Relaxed structures: P4/nmm TaMoN(001) on P-3m1 Ta2C(0001)

7 cells of TaMoN(001) on 8 of Ta2C(0001), with [100] along [11-20]; the film is strained by +1.0% and +0.0% in the plane and −0.1% along its normal. The learned potential PET-MAD placed the film on the substrate, for up to three pairs of terminations. DFT then relaxed up to 6 Å on each side of the interface, with the rest of the substrate held and the rest of the film rigid, and the same atoms of each slab alone.

The interface (24 C, 28 Mo, 28 N and 76 Ta atoms), relaxed in r2SCAN+rVV10:
156
Lattice="3.1026 0 0 0 21.4956 0 0 0 43.2" pbc="T T F"
Ta 1.552 0.9 7.576
Ta 0.001 3.587 7.576
Ta 1.552 6.274 7.576
Ta 0.001 8.961 7.576
Ta 1.552 11.648 7.576
Ta 0.001 14.335 7.576
Ta 1.552 17.022 7.576
Ta 0.001 19.709 7.576
C 0.005 0.004 8.842
C 1.556 2.691 8.842
C 0.005 5.378 8.842
C 1.556 8.065 8.842
C 0.005 10.752 8.842
C 1.556 13.439 8.842
C 0.005 16.126 8.842
C 1.556 18.813 8.842
Ta 0.005 1.795 10.088
Ta 1.556 4.482 10.088
Ta 0.005 7.169 10.088
Ta 1.556 9.856 10.088
Ta 0.005 12.543 10.088
Ta 1.556 15.23 10.088
Ta 0.005 17.917 10.088
Ta 1.556 20.604 10.088
Ta 1.551 0.896 12.504
Ta 0 3.583 12.504
Ta 1.551 6.27 12.504
Ta 0 8.957 12.504
Ta 1.551 11.643 12.504
Ta 0 14.33 12.504
Ta 1.551 17.017 12.504
Ta 0 19.704 12.504
C 0 0 13.756
C 1.551 2.687 13.756
C 0 5.374 13.756
C 1.551 8.061 13.756
C 0 10.748 13.756
C 1.551 13.435 13.756
C 0 16.122 13.756
C 1.551 18.809 13.756
Ta 0 1.791 15.008
Ta 1.551 4.478 15.008
Ta 0 7.165 15.008
Ta 1.551 9.852 15.008
Ta 0 12.539 15.008
Ta 1.551 15.226 15.008
Ta 0 17.913 15.008
Ta 1.551 20.6 15.008
Ta 0 8.961 17.406
Ta 1.552 11.635 17.353
Ta 0 14.305 17.362
Ta 1.55 0.853 17.504
Ta 3.102 3.595 17.499
Ta 1.551 6.295 17.505
Ta 1.551 16.943 17.453
Ta 3.102 19.631 17.506
C 1.551 13.368 18.535
C 0.001 10.77 18.559
C 1.551 2.69 18.707
C 1.551 8.15 18.669
C 0 16.02 18.705
C 1.551 18.679 18.702
C 0 5.487 18.792
C 3.102 21.469 18.795
Ta 1.553 10.037 19.833
Ta 3.102 12.52 19.863
Ta 1.552 14.992 19.861
Ta 3.102 1.844 19.998
Ta 1.551 4.591 20.004
Ta 3.102 7.439 20.024
Ta 3.102 17.747 19.994
Ta 1.551 20.468 19.994
N 3.098 10.951 21.736
N 3.099 14.249 21.707
N 3.099 4.796 21.979
N 3.1 20.359 21.957
N 3.1 1.816 22.168
N 3.099 7.795 22.183
N 3.1 17.334 22.162
Ta 1.549 12.575 22.299
Ta 1.547 9.284 22.425
Ta 1.548 15.845 22.428
Ta 1.549 0.365 22.462
Ta 1.549 3.268 22.474
Ta 1.549 6.318 22.461
Ta 1.549 18.813 22.46
Mo 3.099 11.028 24.115
Mo 3.1 14.123 24.118
Mo 3.099 1.821 24.342
Mo 3.1 4.858 24.266
Mo 3.099 7.93 24.329
Mo 3.099 17.22 24.326
Mo 3.1 20.286 24.263
Mo 1.548 9.534 25.743
Mo 1.548 12.572 25.692
Mo 1.548 15.616 25.741
Mo 1.548 0.282 25.777
Mo 1.548 3.366 25.779
Mo 1.548 6.416 25.769
Mo 1.548 18.731 25.769
Ta 3.1 1.826 27.594
Ta 3.1 4.897 27.594
Ta 3.1 7.968 27.594
Ta 3.1 11.039 27.594
Ta 3.1 14.11 27.594
Ta 3.1 17.18 27.594
Ta 3.1 20.251 27.594
N 1.548 0.291 27.932
N 1.548 3.362 27.932
N 1.548 6.433 27.932
N 1.548 9.503 27.932
N 1.548 12.574 27.932
N 1.548 15.645 27.932
N 1.548 18.716 27.932
N 3.1 1.826 29.846
N 3.1 4.897 29.846
N 3.1 7.968 29.846
N 3.1 11.039 29.846
N 3.1 14.11 29.846
N 3.1 17.18 29.846
N 3.1 20.251 29.846
Ta 1.548 0.291 30.184
Ta 1.548 3.362 30.184
Ta 1.548 6.433 30.184
Ta 1.548 9.503 30.184
Ta 1.548 12.574 30.184
Ta 1.548 15.645 30.184
Ta 1.548 18.716 30.184
Mo 3.093 1.822 32.016
Mo 3.093 4.893 32.016
Mo 3.093 7.964 32.016
Mo 3.093 11.035 32.016
Mo 3.093 14.106 32.016
Mo 3.093 17.176 32.016
Mo 3.093 20.247 32.016
Mo 1.544 0.287 33.496
Mo 1.544 3.357 33.496
Mo 1.544 6.428 33.496
Mo 1.544 9.499 33.496
Mo 1.544 12.57 33.496
Mo 1.544 15.641 33.496
Mo 1.544 18.712 33.496
Ta 3.097 1.82 35.32
Ta 3.097 4.891 35.32
Ta 3.097 7.961 35.32
Ta 3.097 11.032 35.32
Ta 3.097 14.103 35.32
Ta 3.097 17.174 35.32
Ta 3.097 20.244 35.32
N 1.545 0.284 35.682
N 1.545 3.355 35.682
N 1.545 6.426 35.682
N 1.545 9.496 35.682
N 1.545 12.567 35.682
N 1.545 15.638 35.682
N 1.545 18.709 35.682

The strained slab of P4/nmm TaMoN(001) alone (28 Mo, 28 N and 28 Ta atoms), relaxed in r2SCAN+rVV10:
84
Lattice="3.1026 0 0 0 21.4956 0 0 0 26.88" pbc="T T F"
N 3.1 1.825 6.628
N 3.1 4.896 6.628
N 3.1 7.967 6.628
N 3.1 11.038 6.628
N 3.1 14.109 6.628
N 3.1 17.179 6.628
N 3.1 20.25 6.628
Ta 1.55 0.29 7.01
Ta 1.55 3.361 7.01
Ta 1.55 6.432 7.01
Ta 1.55 9.503 7.01
Ta 1.55 12.573 7.01
Ta 1.55 15.644 7.01
Ta 1.55 18.715 7.01
Mo 3.099 1.825 8.815
Mo 3.099 4.896 8.815
Mo 3.099 7.967 8.815
Mo 3.099 11.038 8.815
Mo 3.099 14.109 8.815
Mo 3.099 17.179 8.815
Mo 3.099 20.25 8.815
Mo 1.548 0.29 10.309
Mo 1.548 3.361 10.309
Mo 1.548 6.432 10.309
Mo 1.548 9.503 10.309
Mo 1.548 12.574 10.309
Mo 1.548 15.644 10.309
Mo 1.548 18.715 10.309
Ta 3.1 1.826 12.146
Ta 3.1 4.897 12.146
Ta 3.1 7.968 12.146
Ta 3.1 11.039 12.146
Ta 3.1 14.109 12.146
Ta 3.1 17.18 12.146
Ta 3.1 20.251 12.146
N 1.548 0.291 12.483
N 1.548 3.362 12.483
N 1.548 6.432 12.483
N 1.548 9.503 12.483
N 1.548 12.574 12.483
N 1.548 15.645 12.483
N 1.548 18.716 12.483
N 3.1 1.826 14.398
N 3.1 4.897 14.398
N 3.1 7.968 14.398
N 3.1 11.039 14.398
N 3.1 14.109 14.398
N 3.1 17.18 14.398
N 3.1 20.251 14.398
Ta 1.548 0.291 14.735
Ta 1.548 3.362 14.735
Ta 1.548 6.432 14.735
Ta 1.548 9.503 14.735
Ta 1.548 12.574 14.735
Ta 1.548 15.645 14.735
Ta 1.548 18.716 14.735
Mo 3.093 1.822 16.568
Mo 3.093 4.893 16.568
Mo 3.093 7.964 16.568
Mo 3.093 11.035 16.568
Mo 3.093 14.105 16.568
Mo 3.093 17.176 16.568
Mo 3.093 20.247 16.568
Mo 1.544 0.287 18.047
Mo 1.544 3.357 18.047
Mo 1.544 6.428 18.047
Mo 1.544 9.499 18.047
Mo 1.544 12.57 18.047
Mo 1.544 15.641 18.047
Mo 1.544 18.711 18.047
Ta 3.097 1.82 19.872
Ta 3.097 4.89 19.872
Ta 3.097 7.961 19.872
Ta 3.097 11.032 19.872
Ta 3.097 14.103 19.872
Ta 3.097 17.174 19.872
Ta 3.097 20.244 19.872
N 1.545 0.284 20.234
N 1.545 3.355 20.234
N 1.545 6.426 20.234
N 1.545 9.496 20.234
N 1.545 12.567 20.234
N 1.545 15.638 20.234
N 1.545 18.709 20.234
